Relaxed point defects in AgCu2PS4 (Pmn21)

Each is one defect in a periodic cell, named by the atoms that it adds and removes. Nearby atoms may have rearranged, and its site needn't be the most stable one. Unless it was free, the lattice is the bulk crystal's, which may come from another functional.

One S vacancy (Ag8Cu16P8S31, charge -2), relaxed in r2SCAN:
63
Lattice="7.6335 6.2673 -6.1762 7.6335 -6.2673 -6.1762 -7.6335 6.2673 -6.1762" pbc="T T T"
Ag 3.775 5.099 -15.387
P 7.551 5.167 -15.317
S 5.944 4.074 -14.56
S 9.255 4.179 -14.576
S 3.784 7.482 -14.385
Ag 0.086 0.515 -12.359
P 3.793 1.269 -12.385
Ag 0.054 7.409 -12.354
Cu 1.934 10.654 -12.354
Ag 7.693 0.8 -12.325
P 11.413 1.213 -12.302
Cu 5.749 4.187 -12.281
Cu 9.477 4.29 -12.321
P 3.84 7.383 -12.274
Cu 1.745 4.108 -12.147
S 3.75 5.347 -11.829
S 5.635 2.031 -11.58
S 9.729 2.121 -11.527
S 2.224 8.422 -11.517
S 7.619 5.078 -11.313
S -0.091 5.146 -11.239
S -0.014 10.829 -11.186
S 1.436 2.152 -11.029
Ag 3.734 -1.01 -9.392
Cu -2.441 2.489 -9.361
Cu -1.917 8.29 -9.352
Cu 5.741 1.961 -9.308
Cu 9.539 1.977 -9.257
Ag -3.699 5.077 -9.289
P 7.648 5.088 -9.278
Ag 3.935 5.354 -9.344
Cu 1.905 8.342 -9.254
Ag -0.027 1.319 -9.189
P 0.047 5.225 -9.188
P 7.642 -1.247 -9.124
Cu 2.353 2.625 -9.101
S 7.647 0.769 -8.654
S -0.02 7.209 -8.661
S 5.977 4.127 -8.48
S 9.305 4.123 -8.457
S 5.934 -2.147 -8.411
S -3.712 7.418 -8.356
S 9.275 -2.234 -8.292
S -1.5 4.14 -8.273
S 3.845 1.268 -8.226
S 1.763 4.532 -8.23
S 3.83 7.679 -8.192
Cu 5.719 4.395 -6.228
Cu 5.748 -2.051 -6.131
P 3.812 1.168 -6.131
Cu -1.942 4.172 -6.004
Cu 2.006 4.222 -5.937
S -3.77 5.442 -5.674
S 3.828 -0.849 -5.637
S 3.846 5.483 -5.545
S 5.505 -4.196 -5.352
S -2.049 1.93 -5.424
S 2.081 1.997 -5.424
S 5.465 2.178 -5.411
S 0.019 4.794 -5.001
Cu -1.848 1.935 -3.14
Cu 2.028 1.969 -3.111
S 0.048 0.793 -2.464

One S vacancy (Ag8Cu16P8S31, charge -1, atomic moments summing to 0.6 μB), loosely relaxed in r2SCAN:
63
Lattice="7.6335 6.2673 -6.1762 7.6335 -6.2673 -6.1762 -7.6335 6.2673 -6.1762" pbc="T T T"
Ag 3.868 5.197 -15.445
P 7.63 5.157 -15.313
S 5.976 4.096 -14.564
S 9.282 4.092 -14.562
S 3.798 7.527 -14.38
Ag 7.629 0.884 -12.371
Cu 1.914 10.546 -12.358
P 3.849 1.173 -12.311
P 11.414 1.177 -12.311
Cu 1.927 4.209 -12.298
Cu 5.796 4.229 -12.307
Cu 9.471 4.229 -12.305
Ag -0.001 7.24 -12.305
P 3.855 7.422 -12.281
Ag 0.001 0.709 -12.229
S 3.828 5.407 -11.794
S 2.126 2.064 -11.466
S 5.543 2.089 -11.523
S 9.722 2.087 -11.525
S 2.184 8.381 -11.523
S -0.005 4.902 -11.262
S 7.633 5.079 -11.281
S -0.003 10.949 -11.217
Ag 3.752 -1.065 -9.271
Cu 5.719 1.978 -9.259
Cu 9.539 1.982 -9.257
Cu -2.348 2.495 -9.301
Cu 2.366 2.533 -9.297
Ag 3.847 5.301 -9.294
Cu -1.938 8.274 -9.259
Cu 1.935 8.271 -9.262
P 7.631 -1.189 -9.15
Ag 0.019 1.337 -9.16
P 7.633 5.088 -9.24
P -0.002 5.166 -9.206
S -0.006 7.164 -8.708
S 7.629 0.816 -8.641
S 5.955 -2.144 -8.409
S 9.303 -2.15 -8.403
S 5.956 4.133 -8.448
S 9.31 4.131 -8.448
S -1.67 4.315 -8.288
S 1.678 4.341 -8.286
S 3.824 1.261 -8.203
S -3.844 7.605 -8.21
S 3.842 7.62 -8.207
Cu 5.718 4.283 -6.185
Cu 5.699 -2.053 -6.133
P 3.775 1.157 -6.103
Cu -1.948 4.196 -6.006
Cu 1.953 4.203 -6.004
S 3.801 -0.856 -5.614
S -3.819 5.433 -5.593
S 3.822 5.439 -5.593
S -2.045 1.985 -5.416
S 2.043 1.992 -5.418
S 5.498 -4.194 -5.303
S 5.446 2.113 -5.343
S 0 4.884 -5.032
Ag 3.8 -0.98 -3.113
Cu -1.862 1.971 -3.132
Cu 1.865 1.97 -3.131
S 0 0.791 -2.406

One Ag vacancy (Ag7Cu16P8S32, charge -1), loosely relaxed in r2SCAN:
63
Lattice="7.6335 6.2673 -6.1762 7.6335 -6.2673 -6.1762 -7.6335 6.2673 -6.1762" pbc="T T T"
P 7.634 5.117 -15.493
S 5.971 4.17 -14.666
S 9.3 4.173 -14.665
S 3.824 7.655 -14.407
Ag 7.633 0.915 -12.395
Cu 1.92 4.201 -12.375
Cu 5.715 4.285 -12.376
Cu 9.553 4.288 -12.375
Cu 1.889 10.551 -12.358
P 3.796 1.195 -12.32
P 11.471 1.198 -12.316
P 3.812 7.445 -12.338
S 3.797 5.439 -11.812
S 2.091 2.041 -11.606
S 5.511 2.11 -11.57
S 9.753 2.11 -11.572
S 2.137 8.393 -11.559
S -0.001 11.326 -11.362
S -0.002 4.868 -11.328
S 7.634 4.889 -11.286
Ag 3.82 -0.928 -9.314
Ag 11.454 -0.931 -9.314
Cu -1.893 1.977 -9.338
Cu 1.889 1.981 -9.339
Cu 5.738 1.998 -9.287
Cu 9.527 2.006 -9.29
P 0 5.076 -9.26
Ag 3.833 5.36 -9.295
Cu -1.895 8.266 -9.278
Cu 1.895 8.271 -9.28
P 7.634 -1.191 -9.243
P 7.633 5.145 -9.21
S 0 0.835 -8.702
S 7.636 0.811 -8.709
S 0.001 7.078 -8.729
S 5.955 -2.127 -8.484
S 9.314 -2.126 -8.482
S -1.677 4.144 -8.485
S 1.679 4.146 -8.484
S 5.96 4.155 -8.469
S 9.31 4.16 -8.468
S 3.806 1.389 -8.229
S -3.814 7.673 -8.219
S 3.81 7.668 -8.217
Cu 5.711 -2.063 -6.204
Ag 0.001 0.909 -6.212
Ag 7.633 0.926 -6.199
P 3.821 1.18 -6.16
Cu -1.923 4.264 -6.201
Cu 1.922 4.27 -6.2
Cu 5.743 4.283 -6.183
S 3.838 -0.826 -5.635
S -3.804 5.448 -5.641
S 3.806 5.45 -5.641
S 5.546 -4.225 -5.431
S -2.143 2.101 -5.366
S 2.142 2.103 -5.368
S 5.498 2.126 -5.38
S -0.001 4.865 -5.136
Ag 3.81 -0.903 -3.117
Cu -1.856 1.939 -3.082
Cu 1.846 1.94 -3.085
S -0.002 0.8 -2.364

One P vacancy (Ag8Cu16P7S32, charge -5), loosely relaxed in r2SCAN:
63
Lattice="7.6335 6.2673 -6.1762 7.6335 -6.2673 -6.1762 -7.6335 6.2673 -6.1762" pbc="T T T"
P 7.635 5.187 -15.373
S 5.951 4.274 -14.577
S 9.325 4.28 -14.58
S 3.801 7.586 -14.388
Ag 7.622 0.943 -12.757
Cu 1.755 4.343 -12.538
Ag -0.002 1.061 -12.259
P 3.812 1.171 -12.312
P 11.452 1.172 -12.31
Cu 5.69 4.276 -12.293
Cu 9.576 4.275 -12.293
P 3.798 7.419 -12.324
Cu 1.913 10.493 -12.343
Ag 0.008 6.812 -12.242
S 3.76 5.418 -11.803
S 2.192 2.192 -11.561
S 5.534 2.065 -11.54
S 9.729 2.063 -11.543
S 2.148 8.354 -11.512
S 0 4.602 -11.269
S 7.634 4.914 -11.269
S -0.002 11.194 -11.291
P 7.634 -1.162 -9.35
Ag 3.808 -0.922 -9.326
Ag 11.479 -0.928 -9.328
Cu 5.736 1.984 -9.26
Cu 9.529 1.989 -9.262
Cu -1.935 2.161 -9.251
Cu 1.931 2.166 -9.257
Ag -3.635 5.264 -9.27
Ag 3.647 5.264 -9.269
P 7.634 5.072 -9.188
Cu -1.802 8.383 -9.167
Cu 1.801 8.391 -9.168
S 0.003 7.168 -8.969
S 0.002 0.947 -8.798
S 7.634 0.815 -8.658
S 5.949 -2.131 -8.594
S 9.324 -2.127 -8.596
S 5.937 4.172 -8.461
S 9.333 4.175 -8.462
S -1.687 4.174 -8.406
S 1.697 4.179 -8.413
S 3.828 1.325 -8.209
S -3.783 7.66 -8.204
S 3.781 7.66 -8.203
Cu 5.879 -1.93 -6.362
Ag 0 0.987 -6.297
Cu -1.945 4.159 -6.241
Cu 1.941 4.165 -6.246
Cu 5.717 4.219 -6.167
P 3.833 1.15 -6.147
S 3.873 -0.851 -5.627
S -3.818 5.428 -5.619
S 3.818 5.428 -5.622
S 5.439 -4.075 -5.38
S -2.138 2.046 -5.343
S 2.138 2.047 -5.345
S 5.485 2.082 -5.333
S 0.001 4.945 -5.222
Cu -1.914 1.906 -3.079
Cu 1.913 1.911 -3.08
S 0.001 0.806 -2.46

One P vacancy (Ag8Cu16P7S32, charge -4, atomic moments summing to 0.8 μB), loosely relaxed in r2SCAN:
63
Lattice="7.6335 6.2673 -6.1762 7.6335 -6.2673 -6.1762 -7.6335 6.2673 -6.1762" pbc="T T T"
P 7.635 5.156 -15.387
S 5.946 4.263 -14.592
S 9.331 4.277 -14.593
S 3.807 7.602 -14.39
Ag 7.621 0.974 -12.735
Cu 1.766 4.358 -12.523
Cu 1.909 10.494 -12.357
Ag -0.002 1.055 -12.277
P 3.823 1.175 -12.32
P 11.442 1.174 -12.318
Cu 5.688 4.28 -12.304
Cu 9.58 4.281 -12.302
P 3.798 7.433 -12.314
Ag 0.006 6.818 -12.233
S 3.765 5.429 -11.801
S 2.192 2.185 -11.574
S 5.532 2.073 -11.543
S 9.732 2.071 -11.548
S 2.143 8.358 -11.515
S -0.002 4.597 -11.267
S 7.634 4.907 -11.28
S -0.001 11.193 -11.302
P 7.635 -1.159 -9.313
Ag 3.811 -0.911 -9.333
Ag 11.475 -0.92 -9.333
Cu 5.74 1.984 -9.262
Cu 9.526 1.988 -9.266
Cu 1.925 2.118 -9.254
Ag -3.56 5.26 -9.264
Ag 3.572 5.267 -9.255
Cu -1.935 2.12 -9.246
P 7.635 5.084 -9.204
Cu -1.791 8.366 -9.17
Cu 1.793 8.383 -9.162
S 0.009 7.137 -8.943
S -0.003 0.904 -8.785
S 5.942 -2.127 -8.589
S 9.329 -2.121 -8.584
S 7.634 0.819 -8.647
S 5.927 4.181 -8.479
S 9.343 4.182 -8.479
S -1.602 4.111 -8.383
S 1.61 4.112 -8.384
S 3.819 1.345 -8.214
S -3.776 7.651 -8.214
S 3.776 7.657 -8.212
Cu 5.873 -1.927 -6.355
Ag 0 0.97 -6.281
Cu -1.912 4.211 -6.227
Cu 1.901 4.215 -6.225
Cu 5.723 4.222 -6.181
P 3.833 1.165 -6.138
S 3.874 -0.84 -5.631
S -3.816 5.424 -5.634
S 3.815 5.421 -5.635
S 5.439 -4.086 -5.39
S -2.134 2.06 -5.35
S 2.133 2.062 -5.352
S 5.491 2.086 -5.339
S -0.004 4.971 -5.191
Cu -1.918 1.919 -3.082
Cu 1.92 1.928 -3.082
S 0.003 0.814 -2.474

One interstitial S atom (Ag8Cu16P8S33, charge -2), loosely relaxed in r2SCAN:
65
Lattice="7.6335 6.2673 -6.1762 7.6335 -6.2673 -6.1762 -7.6335 6.2673 -6.1762" pbc="T T T"
Ag 3.907 5.413 -15.452
P 7.646 5.096 -15.345
S 5.958 4.15 -14.642
S 9.288 4.202 -14.513
S 3.782 7.739 -14.395
S 3.804 1.945 -14.213
Cu 1.911 4.501 -12.5
Ag 7.412 1.008 -12.361
Cu 5.666 4.138 -12.365
P 11.423 1.214 -12.311
P 3.837 7.463 -12.337
Cu 2.045 10.552 -12.252
Cu 9.547 4.378 -12.244
P 3.6 1.055 -12.107
S 1.931 2.383 -11.756
S 3.834 5.473 -11.839
S 9.728 2.135 -11.582
S 2.164 8.394 -11.529
S 5.353 2.084 -11.409
S 7.524 4.869 -11.29
S 0.024 4.975 -11.331
S 0.034 11.156 -11.259
S 3.031 0.054 -10.35
Ag 4.206 -2.058 -10.165
Cu 1.753 1.892 -9.52
Cu -1.919 1.945 -9.316
Cu 9.482 2.027 -9.32
P 0.141 5.039 -9.254
Ag 3.809 5.394 -9.348
Cu 1.934 8.379 -9.252
P 7.648 -1.115 -9.242
Cu 5.607 2.019 -9.151
P 7.535 5.041 -9.206
Ag -3.725 5.921 -9.222
Cu -1.861 8.117 -9.111
S 7.593 0.883 -8.722
S 0.11 7.04 -8.663
S 9.346 -2.008 -8.568
S -0.06 0.832 -8.634
S -1.479 4.072 -8.548
S 1.827 4.09 -8.511
S 9.147 4.123 -8.452
S 6.041 -2.085 -8.383
S 5.821 4.188 -8.412
S 3.82 7.678 -8.206
S 3.807 1.267 -7.999
S -3.703 5.335 -6.787
Ag 7.587 -5.34 -6.16
Ag 0.25 0.879 -6.16
Ag 7.625 1.017 -6.225
Cu -1.811 4.223 -6.243
Cu 1.935 4.26 -6.215
Cu 5.678 -1.934 -6.117
Cu 5.737 4.307 -6.113
P 3.903 1.24 -6.008
S 3.809 5.484 -5.613
S 5.466 -4.121 -5.376
S 3.834 -0.787 -5.408
S -2.072 2.064 -5.398
S 2.199 2.185 -5.25
S 5.582 2.171 -5.201
S 0.014 4.938 -5.155
Cu -1.889 2.027 -3.097
Cu 1.909 1.875 -3.019
S -0.031 0.794 -2.51

One interstitial S atom (Ag8Cu16P8S33, charge -1, atomic moments summing to 0.8 μB), loosely relaxed in r2SCAN:
65
Lattice="7.6335 6.2673 -6.1762 7.6335 -6.2673 -6.1762 -7.6335 6.2673 -6.1762" pbc="T T T"
P 7.633 5.08 -15.357
Ag 3.875 5.392 -15.448
S 5.943 4.146 -14.638
S 9.277 4.187 -14.528
S 3.805 7.724 -14.4
Cu 1.878 4.516 -12.489
Ag 7.459 1.039 -12.37
Cu 5.661 4.156 -12.361
Ag 0.006 0.962 -12.327
P 11.423 1.214 -12.314
Cu 9.547 4.362 -12.265
P 3.842 7.457 -12.343
Cu 2.072 10.593 -12.199
P 3.626 1.072 -12.118
S 3.821 5.472 -11.835
S 1.99 2.425 -11.685
S 9.736 2.139 -11.57
S 2.173 8.399 -11.532
S 5.365 2.077 -11.425
S 7.534 4.846 -11.278
S -0.008 5.002 -11.343
S 0.004 11.147 -11.273
S 2.948 0.046 -10.402
Ag 4.214 -2.039 -10.207
Cu 1.981 1.908 -9.411
Cu -1.892 1.927 -9.325
Cu 9.513 2.068 -9.3
P 0.105 5.056 -9.273
Ag 3.824 5.373 -9.343
Cu 1.926 8.367 -9.259
P 7.634 -1.101 -9.243
Cu 5.651 2.034 -9.174
P 7.548 5.063 -9.204
Ag -3.756 5.807 -9.179
Cu -1.893 8.109 -9.119
S -0.023 0.821 -8.658
S 7.617 0.898 -8.721
S 0.08 7.048 -8.674
S -1.508 4.065 -8.57
S 9.317 -2.02 -8.547
S 1.798 4.119 -8.502
S 6.005 -2.061 -8.399
S 5.853 4.184 -8.402
S 9.197 4.177 -8.446
S 3.804 7.66 -8.21
S -3.881 8.127 -8.055
S 3.848 1.278 -8.025
S -3.617 5.309 -6.688
Cu -1.726 4.133 -6.255
Ag 0.2 0.842 -6.18
Ag 7.617 1.049 -6.229
Cu 1.931 4.286 -6.207
Cu 5.655 -1.935 -6.124
Cu 5.708 4.291 -6.113
P 3.841 1.233 -6.013
S 3.801 5.485 -5.606
S 5.473 -4.122 -5.388
S 3.808 -0.78 -5.424
S -2.06 2.028 -5.386
S 2.144 2.183 -5.285
S 5.516 2.151 -5.22
S 0.022 4.976 -5.151
Cu -1.912 2.033 -3.085
Cu 1.863 1.918 -3.044
S -0.048 0.811 -2.5

One interstitial Ag atom (Ag9Cu16P8S32, charge +1), relaxed in r2SCAN:
65
Lattice="7.6335 6.2673 -6.1762 7.6335 -6.2673 -6.1762 -7.6335 6.2673 -6.1762" pbc="T T T"
Ag 4.015 5.426 -15.495
P 7.661 5.047 -15.381
S 5.985 4.126 -14.601
S 9.343 4.139 -14.609
S 3.823 7.673 -14.374
Ag 14.582 0.344 -12.443
Ag 7.608 0.946 -12.396
Cu 2.006 10.545 -12.364
P 3.826 1.204 -12.309
P 11.394 1.186 -12.315
Cu 5.748 4.252 -12.35
Cu 9.566 4.268 -12.349
Cu 2.059 4.408 -12.336
P 3.854 7.471 -12.309
S 3.919 5.482 -11.754
S 2.17 2.129 -11.516
S 5.518 2.11 -11.537
S 9.729 2.107 -11.542
S 2.169 8.373 -11.541
S 0.046 4.927 -11.277
S 7.654 4.877 -11.305
S 0.053 10.909 -11.246
P 7.655 -1.098 -9.283
Ag 3.758 -0.871 -9.303
Cu 1.891 1.985 -9.261
Cu 5.718 1.984 -9.27
Cu 9.542 2.006 -9.264
Ag 3.817 5.34 -9.256
Ag -3.781 5.369 -9.263
Cu -1.911 8.247 -9.263
Cu 1.904 8.254 -9.274
Cu -1.881 1.98 -9.245
P 7.65 5.033 -9.248
P 0.016 5.1 -9.196
S 0.008 0.794 -8.737
S 7.634 0.871 -8.703
S 0.003 7.1 -8.703
S 5.958 -2.048 -8.495
S 9.392 -1.984 -8.529
S 5.962 4.131 -8.468
S -1.663 4.153 -8.458
S 9.336 4.158 -8.453
S 1.689 4.149 -8.447
S 3.807 1.396 -8.191
S -3.833 7.677 -8.198
S 3.81 7.657 -8.2
Ag 7.812 -3.484 -6.97
Cu 5.729 -1.898 -6.19
Ag -0.005 0.927 -6.218
Ag 7.648 0.95 -6.199
Cu 5.681 4.22 -6.181
Cu -1.914 4.291 -6.194
Cu 1.924 4.256 -6.178
P 3.799 1.175 -6.131
S 3.808 -0.822 -5.592
S 3.804 5.44 -5.622
S -3.788 5.465 -5.611
S -2.106 2.144 -5.372
S 2.121 2.106 -5.356
S 5.483 2.088 -5.354
S 5.424 -4.118 -5.328
S 0.009 4.91 -5.149
Cu -1.923 2.028 -3.095
Cu 1.877 2.041 -3.059
S -0.022 0.79 -2.554

One interstitial Cu atom (Ag8Cu17P8S32, charge +1), relaxed in r2SCAN:
65
Lattice="7.6335 6.2673 -6.1762 7.6335 -6.2673 -6.1762 -7.6335 6.2673 -6.1762" pbc="T T T"
Ag 3.846 5.359 -15.46
P 7.639 5.056 -15.414
S 5.952 4.145 -14.631
S 9.309 4.104 -14.641
S 3.88 7.68 -14.409
Ag 0.021 0.856 -12.355
Ag 7.677 0.979 -12.359
Cu 2.024 4.184 -12.443
Cu 5.751 4.208 -12.363
Cu 9.567 4.282 -12.373
P 3.969 7.514 -12.356
Cu 1.897 10.671 -12.4
P 3.841 1.157 -12.312
P 11.476 1.201 -12.325
S 3.89 5.479 -11.808
S 2.279 8.441 -11.576
S 2.158 2.087 -11.539
S 5.511 2.086 -11.528
S 9.81 2.137 -11.537
S 7.64 4.854 -11.295
S -0.016 11.077 -11.3
S 0.03 4.77 -11.244
Cu 1.63 6.337 -11.216
P 7.656 -1.164 -9.255
Ag 3.782 -0.927 -9.256
Cu -1.85 1.969 -9.316
Cu 1.923 1.981 -9.27
Cu 9.572 2.014 -9.265
Ag 3.708 5.398 -9.295
Cu 1.882 8.177 -9.311
Cu -1.9 8.258 -9.253
Cu 5.754 2.002 -9.25
P 7.62 5.088 -9.233
P -0.03 5.046 -9.147
S 0.031 0.791 -8.724
S 7.681 0.838 -8.72
S -0.019 7.07 -8.69
S 5.975 -2.091 -8.482
S 9.341 -2.11 -8.506
S 5.92 4.177 -8.486
S 9.296 4.154 -8.454
S -1.711 4.129 -8.442
S 1.665 4.126 -8.407
S 3.824 1.386 -8.198
S -3.809 7.637 -8.197
S 3.851 7.696 -8.212
Ag 7.037 0.658 -6.364
Cu 5.695 -1.948 -6.22
Ag 0.071 0.856 -6.236
Cu -1.906 4.283 -6.173
Cu 5.694 4.313 -6.227
P 3.771 1.201 -6.13
Cu 1.946 4.284 -6.147
S 3.807 -0.804 -5.6
S -3.8 5.428 -5.592
S 3.832 5.474 -5.608
S 5.535 -4.136 -5.397
S -1.992 2.114 -5.381
S 2.099 2.118 -5.359
S 5.411 2.181 -5.328
S 0.016 4.919 -5.136
Ag 3.786 -0.925 -3.105
Cu -1.843 2.01 -3.09
Cu 1.905 1.982 -3.086
S 0.019 0.815 -2.509

One interstitial P atom (Ag8Cu16P9S32, charge +3), loosely relaxed in r2SCAN:
65
Lattice="7.6335 6.2673 -6.1762 7.6335 -6.2673 -6.1762 -7.6335 6.2673 -6.1762" pbc="T T T"
P 7.637 5.067 -15.435
S 5.947 4.169 -14.665
S 9.312 4.158 -14.653
S 3.825 7.69 -14.474
Ag 7.532 0.934 -12.378
P 3.81 1.129 -12.358
Cu 5.769 4.241 -12.399
Cu 9.575 4.275 -12.387
P 3.837 7.552 -12.42
Cu 1.993 10.551 -12.377
P 11.41 1.189 -12.331
Cu 1.982 4.225 -12.079
S 3.923 5.532 -11.94
S 1.948 1.899 -11.68
S 9.715 2.099 -11.605
S 2.156 8.393 -11.587
S 5.4 2.141 -11.517
S 7.665 4.848 -11.311
S -0.085 4.955 -11.335
S 0.037 11.073 -11.309
P 2.869 3.852 -9.903
Cu 1.931 1.814 -9.365
Ag 4.489 5.686 -9.435
Ag 3.821 -0.981 -9.301
Ag 11.392 -0.941 -9.276
Cu 5.764 1.917 -9.266
Cu -1.884 2.024 -9.32
Cu 9.524 1.989 -9.34
P 7.713 5.055 -9.251
P -0.232 5.201 -9.306
Cu -1.95 8.311 -9.309
Cu 1.835 8.274 -9.319
P 7.657 -1.193 -9.215
S -0.014 0.812 -8.725
S 7.657 0.807 -8.708
S -0.067 7.149 -8.713
S 5.966 -2.147 -8.508
S 9.367 4.13 -8.467
S -1.794 4.191 -8.479
S 9.312 -2.118 -8.357
S 1.466 4.117 -8.395
S 6.082 4.059 -8.436
S 3.842 1.309 -8.203
S -3.842 7.663 -8.222
S 3.749 7.704 -8.234
Ag 7.312 -5.544 -6.29
Cu 5.682 -1.994 -6.266
Ag 0.016 0.881 -6.215
Ag 7.63 1.012 -6.235
Cu -1.87 4.279 -6.174
Cu 5.725 4.315 -6.204
P 3.807 1.164 -6.123
Cu 1.997 4.267 -6.134
S 3.825 -0.833 -5.619
S -3.772 5.428 -5.617
S 3.841 5.451 -5.621
S 5.445 -4.123 -5.398
S -2.103 2.139 -5.427
S 2.116 2.092 -5.378
S 5.476 2.133 -5.391
S 0.049 4.898 -5.116
Ag 3.737 -0.88 -3.143
Cu -1.917 1.944 -3.134
Cu 1.876 2.023 -3.093
S 0.003 0.801 -2.561

One interstitial P atom (Ag8Cu16P9S32, charge +1), loosely relaxed in r2SCAN:
65
Lattice="7.6335 6.2673 -6.1762 7.6335 -6.2673 -6.1762 -7.6335 6.2673 -6.1762" pbc="T T T"
P 7.646 5.042 -15.407
S 5.96 4.136 -14.647
S 9.356 4.181 -14.648
S 3.843 7.664 -14.43
Ag 7.963 0.71 -12.446
P 4.159 1.155 -12.399
Cu 5.71 4.196 -12.363
Cu 9.575 4.307 -12.39
P 3.849 7.491 -12.37
Cu 1.983 10.631 -12.434
P 11.45 1.23 -12.339
Cu 1.854 4.26 -12.289
S 3.821 5.48 -11.823
S 5.918 1.998 -11.67
S 2.214 8.455 -11.572
S 9.796 2.159 -11.549
S 1.086 2.21 -11.448
S 7.649 4.899 -11.354
S -0.068 5.198 -11.355
S 0.035 10.966 -11.283
P 3.069 2.578 -11.161
Cu 5.789 1.971 -9.377
Ag 3.875 -0.884 -9.301
Ag 11.473 -0.93 -9.301
Cu 1.819 1.846 -9.304
Cu -1.886 2.033 -9.296
Cu 9.552 2.018 -9.275
P 7.651 5.089 -9.298
P 0.009 5.175 -9.272
Ag 3.83 5.359 -9.289
Cu -1.88 8.276 -9.348
Cu 1.936 8.305 -9.303
P 7.656 -1.195 -9.226
S -0.064 0.771 -8.661
S 7.672 0.812 -8.741
S 0.026 7.159 -8.72
S 5.975 -2.109 -8.453
S 5.976 4.141 -8.532
S -1.648 4.19 -8.505
S 1.66 4.206 -8.487
S 9.336 4.179 -8.508
S 9.346 -2.114 -8.436
S 3.821 1.431 -8.237
S -3.753 7.633 -8.249
S 3.838 7.674 -8.232
Ag 7.209 -5.766 -6.369
Ag 7.684 1.198 -6.283
Cu 5.708 4.349 -6.264
Cu 5.751 -1.98 -6.183
Ag 0.072 0.963 -6.163
P 3.822 1.204 -6.154
Cu -1.892 4.269 -6.229
Cu 1.951 4.358 -6.219
S 3.833 -0.793 -5.656
S -3.755 5.464 -5.631
S 3.835 5.491 -5.625
S 5.486 -4.116 -5.384
S -2.1 2.112 -5.408
S 2.164 2.157 -5.377
S 5.488 2.173 -5.424
S 0.021 4.765 -5.101
Ag 3.851 -0.939 -3.165
Cu -1.882 2.017 -3.13
Cu 1.921 2.004 -3.086
S 0.01 0.822 -2.595

One interstitial P atom (Ag8Cu16P9S32, charge +2, atomic moments summing to 0.7 μB), loosely relaxed in r2SCAN:
65
Lattice="7.6335 6.2673 -6.1762 7.6335 -6.2673 -6.1762 -7.6335 6.2673 -6.1762" pbc="T T T"
P 7.63 5.069 -15.438
S 5.937 4.179 -14.675
S 9.299 4.151 -14.654
S 3.822 7.693 -14.481
Ag 7.532 0.914 -12.363
P 3.805 1.127 -12.356
Cu 5.781 4.236 -12.405
Cu 9.581 4.26 -12.394
P 3.846 7.547 -12.427
Cu 1.98 10.544 -12.38
P 11.409 1.185 -12.342
Cu 1.975 4.22 -12.005
S 3.927 5.536 -11.949
S 1.957 1.88 -11.68
S 9.72 2.089 -11.6
S 2.154 8.382 -11.6
S 5.406 2.141 -11.527
S 7.677 4.856 -11.322
S -0.095 4.956 -11.328
S 0.035 11.072 -11.311
P 2.864 3.878 -9.814
Ag 4.492 5.73 -9.473
Cu 1.938 1.807 -9.377
Ag 3.817 -0.993 -9.309
Ag 11.374 -0.945 -9.292
Cu -1.882 2.021 -9.32
Cu 5.739 1.963 -9.273
Cu 9.514 1.988 -9.333
P 7.719 5.056 -9.257
P -0.232 5.198 -9.301
Cu -1.94 8.308 -9.307
Cu 1.833 8.267 -9.333
P 7.657 -1.192 -9.21
S -0.012 0.814 -8.726
S 7.637 0.812 -8.722
S -0.059 7.144 -8.704
S 5.959 -2.144 -8.508
S 9.377 4.137 -8.476
S -1.809 4.195 -8.497
S 6.081 4.093 -8.438
S 9.302 -2.112 -8.345
S 1.457 4.108 -8.348
S 3.845 1.282 -8.196
S -3.831 7.677 -8.218
S 3.755 7.724 -8.241
Ag 7.323 -5.537 -6.297
Cu 5.682 -2.007 -6.264
Ag -0.003 0.897 -6.213
Ag 7.624 1.004 -6.244
Cu -1.856 4.313 -6.212
Cu 5.728 4.293 -6.199
P 3.811 1.143 -6.125
Cu 2.011 4.245 -6.096
S 3.823 -0.849 -5.609
S -3.772 5.419 -5.63
S 3.849 5.451 -5.64
S 5.447 -4.132 -5.402
S 2.121 2.076 -5.373
S 5.477 2.117 -5.391
S -2.111 2.166 -5.436
S 0.053 4.881 -5.109
Ag 3.733 -0.859 -3.139
Cu -1.899 1.957 -3.142
Cu 1.885 2.03 -3.085
S 0.012 0.803 -2.572

S in place of one Ag atom (Ag7Cu16P8S33, charge +1), loosely relaxed in r2SCAN:
64
Lattice="7.6335 6.2673 -6.1762 7.6335 -6.2673 -6.1762 -7.6335 6.2673 -6.1762" pbc="T T T"
Ag 3.89 5.37 -15.479
P 7.634 5.02 -15.418
S 5.952 4.118 -14.616
S 9.317 4.12 -14.615
S 3.819 7.673 -14.387
Ag 7.64 0.839 -12.383
P 3.85 1.165 -12.311
P 11.419 1.165 -12.312
Cu 5.728 4.238 -12.35
Cu 9.531 4.244 -12.348
Cu 1.942 4.263 -12.343
Ag 0.004 7.158 -12.335
P 3.811 7.437 -12.322
Cu 1.886 10.518 -12.337
S 3.841 5.436 -11.8
S 2.227 2.142 -11.524
S 5.549 2.082 -11.545
S 9.723 2.087 -11.547
S 2.136 8.368 -11.547
S -0.003 4.831 -11.301
S 7.629 4.907 -11.302
S -0.001 11.18 -11.264
Ag 3.751 -0.902 -9.303
Cu -1.87 1.887 -9.321
Cu 1.869 1.893 -9.321
Cu 5.742 1.977 -9.269
Cu 9.525 1.979 -9.273
P 7.634 4.982 -9.25
Ag -3.766 5.319 -9.298
Ag 3.767 5.315 -9.3
Cu -1.904 8.238 -9.271
Cu 1.899 8.239 -9.273
P 7.634 -1.158 -9.224
P -0.001 5.05 -9.237
S 0.001 0.772 -8.667
S 7.635 0.842 -8.676
S -0.001 7.053 -8.719
S -1.67 4.102 -8.472
S 1.668 4.105 -8.468
S 5.93 -2.04 -8.442
S 9.34 -2.037 -8.445
S 5.937 4.167 -8.45
S 9.33 4.168 -8.449
S 3.813 1.403 -8.211
S -3.815 7.618 -8.207
S 3.811 7.615 -8.209
S 7.649 -5.069 -6.941
Cu 5.685 -2.013 -6.163
Ag 0.004 0.96 -6.197
Cu 5.747 4.246 -6.161
Cu -1.934 4.295 -6.211
Cu 1.93 4.298 -6.207
P 3.824 1.167 -6.146
S 3.79 -0.833 -5.622
S -3.827 5.432 -5.623
S 3.827 5.431 -5.623
S -2.136 2.12 -5.39
S 2.139 2.12 -5.391
S 5.5 2.098 -5.369
S 5.413 -4.134 -5.349
S -0.002 4.815 -5.104
Cu -1.99 2.13 -3.134
Cu 1.981 2.129 -3.135
S -0.001 0.954 -2.69
